Relaxed structures: Pd2InO4

In Pd2InO4, one In atom in 4 was replaced by Zn, Ga or Sn. All runs used one cell of 28 atoms, in which the atoms and the lattice relaxed.

Pd2InO4 (C2/c), relaxed in r2SCAN:
{"group": "C2/c", "cell": {"a": 7.973, "b": 9.982, "c": 5.636, "beta": 134.97}, "sites": [["In", "4e", 0, 0.375, 0.25], ["O", "8f", 0.1689, 0.1731, 0.6034], ["O", "8f", 0.1846, 0.4231, 0.7658], ["Pd", "4a", 0, 0, 0], ["Pd", "4c", 0.25, 0.25, 0]]}

Pd2InO4 (C2/c), relaxed in PBEsol:
{"group": "C2/c", "cell": {"a": 7.965, "b": 9.919, "c": 5.632, "beta": 135.0}, "sites": [["In", "4e", 0, 0.125, 0.25], ["O", "8f", 0.168, 0.3267, 0.2322], ["O", "8f", 0.1858, 0.0767, 0.1038], ["Pd", "4b", 0, 0.5, 0], ["Pd", "4c", 0.25, 0.25, 0]]}

Pd2InO4 (C2/c), relaxed in HSEsol:
{"group": "C2/c", "cell": {"a": 7.864, "b": 9.872, "c": 5.558, "beta": 134.93}, "sites": [["In", "4e", 0, 0.375, 0.25], ["O", "8f", 0.1688, 0.1722, 0.6048], ["O", "8f", 0.1863, 0.4223, 0.7675], ["Pd", "4a", 0, 0, 0], ["Pd", "4c", 0.25, 0.25, 0]]}

Pd2InO4 (C2/c), relaxed in HSE06:
{"group": "C2/c", "cell": {"a": 7.933, "b": 9.999, "c": 5.607, "beta": 134.94}, "sites": [["In", "4e", 0, 0.3751, 0.25], ["O", "8f", 0.1709, 0.1709, 0.6082], ["O", "8f", 0.1875, 0.421, 0.7666], ["Pd", "4a", 0, 0, 0], ["Pd", "4c", 0.25, 0.25, 0]]}

Zn substituting for In in Pd2InO4 (C2/c), 1 in 4, relaxed in r2SCAN:
{"group": "C2", "cell": {"a": 7.893, "b": 10.109, "c": 7.898, "beta": 90.03}, "sites": [["In", "2a", 0, 0.0005, 0], ["In", "4c", 0.2478, 0.7507, 0.2502], ["O", "4c", 0.0068, 0.2039, 0.1806], ["O", "4c", 0.01, 0.7074, 0.6773], ["O", "4c", 0.0701, 0.4563, 0.7499], ["O", "4c", 0.0701, 0.9535, 0.2578], ["O", "4c", 0.1784, 0.2919, 0.4933], ["O", "4c", 0.1797, 0.7959, 0.99], ["O", "4c", 0.2405, 0.546, 0.0716], ["O", "4c", 0.2481, 0.5434, 0.4313], ["Pd", "4c", 0.1223, 0.3761, 0.128], ["Pd", "4c", 0.1252, 0.6247, 0.8708], ["Pd", "4c", 0.1272, 0.1227, 0.3775], ["Pd", "4c", 0.1299, 0.8755, 0.6244], ["Zn", "2b", 0, 0.5032, 0.5]]}

Zn substituting for In in Pd2InO4 (C2/c), 1 in 4, relaxed in PBEsol:
{"group": "C2", "cell": {"a": 7.884, "b": 10.043, "c": 7.885, "beta": 90.01}, "sites": [["In", "2b", 0, 0.4995, 0.5], ["In", "4c", 0.2476, 0.7499, 0.2492], ["O", "4c", 0.0076, 0.2965, 0.3195], ["O", "4c", 0.0113, 0.7928, 0.8233], ["O", "4c", 0.0695, 0.0438, 0.7496], ["O", "4c", 0.0703, 0.5467, 0.2411], ["O", "4c", 0.1775, 0.2071, 0.0079], ["O", "4c", 0.1798, 0.704, 0.5106], ["O", "4c", 0.2394, 0.9538, 0.4285], ["O", "4c", 0.2485, 0.9561, 0.0684], ["Pd", "4c", 0.1223, 0.124, 0.3722], ["Pd", "4c", 0.125, 0.8752, 0.6291], ["Pd", "4c", 0.1273, 0.3771, 0.1228], ["Pd", "4c", 0.1299, 0.6242, 0.8756], ["Zn", "2a", 0, 0.9985, 0]]}

Zn substituting for In in Pd2InO4 (C2/c), 1 in 4, relaxed in HSEsol:
{"group": "C2", "cell": {"a": 7.804, "b": 9.947, "c": 7.802, "beta": 90.09}, "sites": [["In", "2b", 0, 0.5011, 0.5], ["In", "4c", 0.2494, 0.7494, 0.2493], ["O", "4c", 0.009, 0.2962, 0.3205], ["O", "4c", 0.0097, 0.7941, 0.822], ["O", "4c", 0.0709, 0.5466, 0.2415], ["O", "4c", 0.0711, 0.0448, 0.7473], ["O", "4c", 0.1786, 0.7037, 0.5101], ["O", "4c", 0.1794, 0.2079, 0.0084], ["O", "4c", 0.2404, 0.9537, 0.4279], ["O", "4c", 0.2481, 0.4558, 0.9301], ["Pd", "4c", 0.1233, 0.1239, 0.3721], ["Pd", "4c", 0.1249, 0.8757, 0.6278], ["Pd", "4c", 0.1276, 0.377, 0.1233], ["Pd", "4c", 0.1283, 0.6248, 0.8752], ["Zn", "2a", 0, 0.9916, 0]]}

Zn substituting for In in Pd2InO4 (C2/c), 1 in 4, relaxed in HSE06:
{"group": "C2", "cell": {"a": 7.874, "b": 10.081, "c": 7.876, "beta": 90.09}, "sites": [["In", "2b", 0, 0.5012, 0.5], ["In", "4c", 0.25, 0.7477, 0.2499], ["O", "4c", 0.0086, 0.7933, 0.8198], ["O", "4c", 0.0089, 0.2948, 0.3186], ["O", "4c", 0.069, 0.5455, 0.242], ["O", "4c", 0.0698, 0.0437, 0.7469], ["O", "4c", 0.18, 0.7049, 0.5101], ["O", "4c", 0.1821, 0.2103, 0.0078], ["O", "4c", 0.2409, 0.9549, 0.4296], ["O", "4c", 0.2476, 0.458, 0.9321], ["Pd", "4c", 0.1235, 0.1238, 0.372], ["Pd", "4c", 0.1249, 0.8759, 0.6275], ["Pd", "4c", 0.1276, 0.3775, 0.1232], ["Pd", "4c", 0.128, 0.6255, 0.8754], ["Zn", "2a", 0, 0.9873, 0]]}

Ga substituting for In in Pd2InO4 (C2/c), 1 in 4, relaxed in r2SCAN:
{"group": "C2", "cell": {"a": 7.909, "b": 10.092, "c": 7.848, "beta": 90.15}, "sites": [["Ga", "2a", 0, 0.9669, 0], ["In", "2b", 0, 0.4974, 0.5], ["In", "4c", 0.2476, 0.7458, 0.2505], ["O", "4c", 0.0049, 0.2972, 0.3186], ["O", "4c", 0.0105, 0.7973, 0.8308], ["O", "4c", 0.066, 0.0415, 0.7634], ["O", "4c", 0.0686, 0.5499, 0.2427], ["O", "4c", 0.1762, 0.2115, 0.0059], ["O", "4c", 0.1807, 0.7051, 0.5102], ["O", "4c", 0.2396, 0.9541, 0.4278], ["O", "4c", 0.2399, 0.9582, 0.0663], ["Pd", "4c", 0.1223, 0.1242, 0.3691], ["Pd", "4c", 0.1257, 0.8767, 0.631], ["Pd", "4c", 0.1264, 0.3796, 0.1234], ["Pd", "4c", 0.1336, 0.6269, 0.8778]]}

Ga substituting for In in Pd2InO4 (C2/c), 1 in 4, relaxed in PBEsol:
{"group": "C2", "cell": {"a": 7.902, "b": 10.008, "c": 7.844, "beta": 90.16}, "sites": [["Ga", "2a", 0, 0.9704, 0], ["In", "2b", 0, 0.4986, 0.5], ["In", "4c", 0.2481, 0.7472, 0.2501], ["O", "4c", 0.0063, 0.2975, 0.3192], ["O", "4c", 0.0112, 0.7976, 0.8306], ["O", "4c", 0.066, 0.0422, 0.7615], ["O", "4c", 0.0691, 0.55, 0.2413], ["O", "4c", 0.1753, 0.2096, 0.0072], ["O", "4c", 0.1801, 0.7045, 0.5105], ["O", "4c", 0.239, 0.9533, 0.4276], ["O", "4c", 0.2418, 0.9572, 0.0669], ["Pd", "4c", 0.1229, 0.1242, 0.3696], ["Pd", "4c", 0.1253, 0.8765, 0.6304], ["Pd", "4c", 0.1267, 0.379, 0.1238], ["Pd", "4c", 0.1326, 0.6265, 0.878]]}

Ga substituting for In in Pd2InO4 (C2/c), 1 in 4, relaxed in HSEsol:
{"group": "C2", "cell": {"a": 7.801, "b": 9.98, "c": 7.746, "beta": 90.09}, "sites": [["Ga", "2a", 0, 0.9667, 0], ["In", "2b", 0, 0.4969, 0.5], ["In", "4c", 0.2458, 0.7452, 0.25], ["O", "4c", 0.0041, 0.2967, 0.317], ["O", "4c", 0.0129, 0.7965, 0.8309], ["O", "4c", 0.0664, 0.0409, 0.7624], ["O", "4c", 0.0667, 0.5492, 0.2414], ["O", "4c", 0.1759, 0.2118, 0.0064], ["O", "4c", 0.183, 0.7063, 0.5111], ["O", "4c", 0.2381, 0.9559, 0.4293], ["O", "4c", 0.241, 0.9582, 0.0664], ["Pd", "4c", 0.1204, 0.1245, 0.3701], ["Pd", "4c", 0.1248, 0.3795, 0.122], ["Pd", "4c", 0.1273, 0.8767, 0.6324], ["Pd", "4c", 0.1354, 0.6268, 0.8767]]}

Ga substituting for In in Pd2InO4 (C2/c), 1 in 4, relaxed in HSE06:
{"group": "C2", "cell": {"a": 7.852, "b": 10.154, "c": 7.827, "beta": 90.07}, "sites": [["Ga", "2a", 0, 0.9609, 0], ["In", "2b", 0, 0.4878, 0.5], ["In", "4c", 0.2458, 0.7341, 0.2494], ["O", "4c", 0.002, 0.2962, 0.3147], ["O", "4c", 0.0116, 0.7957, 0.8286], ["O", "4c", 0.0642, 0.548, 0.243], ["O", "4c", 0.0653, 0.0406, 0.7614], ["O", "4c", 0.1781, 0.2154, 0.0073], ["O", "4c", 0.1858, 0.7103, 0.511], ["O", "4c", 0.2374, 0.9604, 0.4331], ["O", "4c", 0.2401, 0.9616, 0.0628], ["Pd", "4c", 0.12, 0.1264, 0.371], ["Pd", "4c", 0.1247, 0.3809, 0.1221], ["Pd", "4c", 0.1268, 0.8781, 0.6319], ["Pd", "4c", 0.1366, 0.628, 0.8757]]}

Sn substituting for In in Pd2InO4 (C2/c), 1 in 4, relaxed in r2SCAN:
{"group": "C2", "cell": {"a": 7.969, "b": 9.939, "c": 7.973, "beta": 90.04}, "sites": [["In", "2b", 0, 0.4994, 0.5], ["In", "4c", 0.2475, 0.7503, 0.2498], ["O", "4c", 0.0047, 0.2987, 0.3223], ["O", "4c", 0.0098, 0.7991, 0.8281], ["O", "4c", 0.0696, 0.0464, 0.751], ["O", "4c", 0.0731, 0.5496, 0.2416], ["O", "4c", 0.1713, 0.1994, 0.0075], ["O", "4c", 0.1777, 0.7023, 0.5071], ["O", "4c", 0.2414, 0.9519, 0.427], ["O", "4c", 0.2484, 0.9517, 0.0693], ["Pd", "4c", 0.1241, 0.3751, 0.1265], ["Pd", "4c", 0.1251, 0.8746, 0.6266], ["Pd", "4c", 0.1252, 0.1254, 0.3743], ["Pd", "4c", 0.1278, 0.6246, 0.8764], ["Sn", "2a", 0, 0.0022, 0]]}

Sn substituting for In in Pd2InO4 (C2/c), 1 in 4, relaxed in PBEsol:
{"group": "C2", "cell": {"a": 7.965, "b": 9.868, "c": 7.967, "beta": 90.04}, "sites": [["In", "2b", 0, 0.4996, 0.5], ["In", "4c", 0.2479, 0.7501, 0.2505], ["O", "4c", 0.0061, 0.2989, 0.3225], ["O", "4c", 0.0105, 0.7998, 0.828], ["O", "4c", 0.0704, 0.0471, 0.7486], ["O", "4c", 0.0729, 0.5501, 0.2405], ["O", "4c", 0.1717, 0.1993, 0.0082], ["O", "4c", 0.1774, 0.7017, 0.5085], ["O", "4c", 0.2405, 0.9512, 0.427], ["O", "4c", 0.2487, 0.4514, 0.9299], ["Pd", "4c", 0.124, 0.3751, 0.1263], ["Pd", "4c", 0.1251, 0.8747, 0.6267], ["Pd", "4c", 0.1252, 0.1252, 0.3742], ["Pd", "4c", 0.1276, 0.6249, 0.8767], ["Sn", "2a", 0, 0.0012, 0]]}

Sn substituting for In in Pd2InO4 (C2/c), 1 in 4, relaxed in HSEsol:
{"group": "C2", "cell": {"a": 7.865, "b": 9.825, "c": 7.867, "beta": 90.1}, "sites": [["In", "2b", 0, 0.4994, 0.5], ["In", "4c", 0.2473, 0.7504, 0.2499], ["O", "4c", 0.0053, 0.2981, 0.3212], ["O", "4c", 0.0107, 0.7983, 0.8274], ["O", "4c", 0.0687, 0.0454, 0.7504], ["O", "4c", 0.0725, 0.5488, 0.2408], ["O", "4c", 0.1718, 0.1999, 0.0082], ["O", "4c", 0.1785, 0.7032, 0.5079], ["O", "4c", 0.2405, 0.9527, 0.4279], ["O", "4c", 0.2487, 0.9525, 0.0685], ["Pd", "4c", 0.1244, 0.375, 0.1263], ["Pd", "4c", 0.125, 0.1255, 0.3742], ["Pd", "4c", 0.1251, 0.8746, 0.6267], ["Pd", "4c", 0.1278, 0.6245, 0.8764], ["Sn", "2a", 0, 0.0027, 0]]}

Sn substituting for In in Pd2InO4 (C2/c), 1 in 4, relaxed in HSE06:
{"group": "C2", "cell": {"a": 7.926, "b": 9.959, "c": 7.938, "beta": 90.08}, "sites": [["In", "2b", 0, 0.499, 0.5], ["In", "4c", 0.2468, 0.7508, 0.2498], ["O", "4c", 0.0048, 0.2968, 0.3196], ["O", "4c", 0.0105, 0.7964, 0.8254], ["O", "4c", 0.0671, 0.0442, 0.7509], ["O", "4c", 0.0712, 0.5473, 0.2413], ["O", "4c", 0.1731, 0.2009, 0.0079], ["O", "4c", 0.1801, 0.7046, 0.5074], ["O", "4c", 0.2409, 0.9541, 0.4296], ["O", "4c", 0.2475, 0.9535, 0.0667], ["Pd", "4c", 0.1245, 0.3749, 0.1265], ["Pd", "4c", 0.1251, 0.1256, 0.3743], ["Pd", "4c", 0.1251, 0.8744, 0.6267], ["Pd", "4c", 0.1278, 0.6242, 0.8762], ["Sn", "2a", 0, 0.0059, 0]]}
